Relaxed structures from a DFT study of these cases:
- a single Rh adatom on Si(111), with one H on each top Si atom
- a 2-atom Rh cluster on Si(111), with one H on each top Si atom
- a 3-atom Rh cluster on Si(111), with one H on each top Si atom

They can include metastable forms and reference structures, such as a clean host or a free molecule. Learned potentials proposed many of the starting structures, and made any amorphous part.

A slab (H18Rh3Si54), relaxed in PBEsol with the first 27 atoms held:
75
Lattice="11.531 0 0 -5.7655 9.9861 0 0 0 28.5" pbc="T T F"
H 1.922 1.11 2
H 5.766 1.11 2
H 9.609 1.11 2
H 0 4.438 2
H 3.844 4.438 2
H 7.687 4.438 2
H -1.922 7.767 2
H 1.922 7.767 2
H 5.766 7.767 2
Si 1.922 1.11 3.496
Si 5.766 1.11 3.496
Si 9.609 1.11 3.496
Si 0 4.438 3.496
Si 3.844 4.438 3.496
Si 7.687 4.438 3.496
Si -1.922 7.767 3.496
Si 1.922 7.767 3.496
Si 5.766 7.767 3.496
Si 0 0 4.28
Si 3.844 0 4.28
Si 7.687 0 4.28
Si -1.922 3.329 4.28
Si 1.922 3.329 4.28
Si 5.766 3.329 4.28
Si -3.844 6.657 4.28
Si 0 6.657 4.28
Si 3.844 6.657 4.28
Si 0.021 0.022 6.609
Si 7.674 0.009 6.646
Si -1.924 3.35 6.629
Si 1.893 3.345 6.619
Si 5.798 3.329 6.615
Si 3.828 6.633 6.618
Si -0.02 6.653 6.634
Si 7.662 6.667 6.64
Si -1.911 9.954 6.623
Si 3.844 2.22 7.273
Si 3.863 8.874 7.324
Si -0.02 2.228 7.433
Si 7.714 2.225 7.447
Si 5.739 5.538 7.433
Si -1.951 5.565 7.443
Si 1.898 5.552 7.441
Si -3.854 8.89 7.443
Si 0.01 8.856 7.455
Si 3.943 2.194 9.566
Si 4.299 8.663 9.61
Si 0.002 2.261 9.783
Si 7.714 2.295 9.8
Si 1.836 5.527 9.792
Si -2.014 5.608 9.799
Si 5.611 5.559 9.775
Si -0.035 8.841 9.81
Si -3.924 8.993 9.786
Si 5.803 1.11 10.485
Si 2.045 1.273 10.521
Si 3.725 4.282 10.555
Si -0.109 4.459 10.566
Si 7.561 4.537 10.551
Si -2.046 7.837 10.556
Rh 11.495 0.043 10.784
Rh 3.817 6.723 10.76
Si 1.525 7.603 11.115
Si 9.486 1.452 11.157
Rh 3.204 9.173 11.594
H 5.677 1.19 11.984
H 2.278 1.368 12.013
H 3.763 3.995 12.037
Si 5.275 8.058 11.971
H -0.058 4.439 12.069
H 7.58 4.51 12.057
H -2.024 7.826 12.062
H 8.307 0.579 12.215
H 9.576 2.542 12.2
H 0.612 6.995 12.162

A slab (H18Rh3Si54), relaxed in rev-vdW-DF2 with the first 27 atoms held:
75
Lattice="11.531 0 0 -5.7655 9.9861 0 0 0 28.5" pbc="T T F"
H 1.922 1.11 2
H 5.766 1.11 2
H 9.609 1.11 2
H 0 4.438 2
H 3.844 4.438 2
H 7.687 4.438 2
H -1.922 7.767 2
H 1.922 7.767 2
H 5.766 7.767 2
Si 1.922 1.11 3.496
Si 5.766 1.11 3.496
Si 9.609 1.11 3.496
Si 0 4.438 3.496
Si 3.844 4.438 3.496
Si 7.687 4.438 3.496
Si -1.922 7.767 3.496
Si 1.922 7.767 3.496
Si 5.766 7.767 3.496
Si 0 0 4.28
Si 3.844 0 4.28
Si 7.687 0 4.28
Si -1.922 3.329 4.28
Si 1.922 3.329 4.28
Si 5.766 3.329 4.28
Si -3.844 6.657 4.28
Si 0 6.657 4.28
Si 3.844 6.657 4.28
Si 0.017 0.02 6.62
Si -1.923 3.348 6.641
Si 1.896 3.345 6.629
Si 5.801 3.329 6.625
Si 3.828 6.637 6.629
Si -0.019 6.653 6.645
Si -1.91 9.953 6.632
Si 7.675 0.008 6.661
Si 7.662 6.667 6.65
Si 3.846 2.22 7.293
Si 3.861 8.875 7.362
Si -0.018 2.226 7.451
Si 7.717 2.224 7.474
Si 5.738 5.538 7.451
Si -1.951 5.564 7.464
Si 1.9 5.553 7.461
Si -3.854 8.892 7.459
Si 0.01 8.855 7.48
Si 3.945 2.196 9.591
Si 4.29 8.67 9.665
Si 0.009 2.255 9.808
Si 7.715 2.29 9.841
Si 1.839 5.524 9.82
Si -2.012 5.604 9.831
Si 5.614 5.556 9.801
Si -0.035 8.839 9.847
Si -3.919 8.992 9.811
Si 5.797 1.111 10.527
Si 2.054 1.271 10.554
Si 3.729 4.279 10.592
Si -0.105 4.452 10.6
Si 7.56 4.537 10.593
Si -2.05 7.833 10.596
Rh 11.497 0.033 10.846
Rh 3.835 6.731 10.825
Si 9.482 1.468 11.227
Si 1.513 7.591 11.168
Rh 3.188 9.181 11.667
H 5.657 1.196 12.023
H 2.286 1.372 12.045
H 3.759 3.988 12.072
H -0.047 4.427 12.1
H 7.569 4.521 12.097
H -2.042 7.828 12.1
Si 5.259 8.069 12.091
H 0.605 6.989 12.215
H 8.305 0.604 12.3
H 9.589 2.558 12.26
